Crystal record: SrBiS2Cl (C2/m)

SrBiS2Cl was modelled from CaBiS2Cl (C2/m; itself a constructed crystal) by replacing Ca by Sr.

The DFT code relaxed the cell in r2SCAN, with the DFT code's soft PAW datasets, plane waves to 500 eV, Gaussian smearing of 0.02 eV. A copy was also relaxed with the hybrid HSE06 and PBEsol.

Computing times, on virtual CPUs of a shared AMD EPYC server
Method | k-points | One run
r2SCAN | 7×7×3 | 2.5 min on 1 CPU
PBEsol | 7×7×3 | 68 s on 1 CPU
r2SCAN+D4 | 7×7×3 | 87 s on 1 CPU
DD-RSH-CAM+SOC | 4×4×2 | 10 min on 6 CPUs
HSE06 | 4×4×2 | 85 s on 2 CPUs
One run is the wall time to compute the 10-atom cell from scratch, at fixed geometry with those k-points, plus any analysis of its bands, orbitals and charges, which differs between methods. One run of DD-RSH-CAM+SOC leaves out the run for its permittivity. Semilocal runs correct the energies, forces and stresses of HSE06 for a coarse k-mesh, and a single run's time leaves them out.

Spin-orbit coupling is left out of the properties listed below, though the crystal holds Bi. The formation energy's elemental references include the S8 molecule. The HSE06 k-mesh is coarse, which can put its gap about 0.05 eV off.

data_SrBiS2Cl
_symmetry_space_group_name_H-M 'C2/m'
_symmetry_Int_Tables_number 12
_cell_length_a 13.98
_cell_length_b 4.111
_cell_length_c 10.229
_cell_angle_alpha 90
_cell_angle_beta 91.72
_cell_angle_gamma 90
loop_
_atom_site_label
_atom_site_fract_x
_atom_site_fract_y
_atom_site_fract_z
S1 0.1114 0 0.7508
S2 0.3515 0 0.5492
Cl1 0.6222 0 0.1067
Sr1 0 0 0
Sr2 0 0 0.5
Bi1 0.2739 0 0.3159

Bi has 5 S at 2.59 to 3.06 Å.

At 0 K, r2SCAN finds a vibration that is very soft or unstable, though HSE06 finds no imaginary vibration at the zone centre.

Property | r2SCAN | HSE06 | PBEsol
Band gap (eV) | 2.19 | 2.62 | 1.86
Formation energy (eV/atom) | −1.537 | −1.421 | −1.362
Volume per atom (Å³) | 29.38 | 29.67 | 28.21
Bulk modulus (GPa) | n/a | 24 | 29
Harmonic-mean electron mass (m_e) | 0.402 | 0.392 | 0.351
Harmonic-mean hole mass (m_e) | 2.85 | 2.71 | 2.87

In r2SCAN the gap is indirect; the valence edge is mainly S p; the conduction edge is mainly Bi p.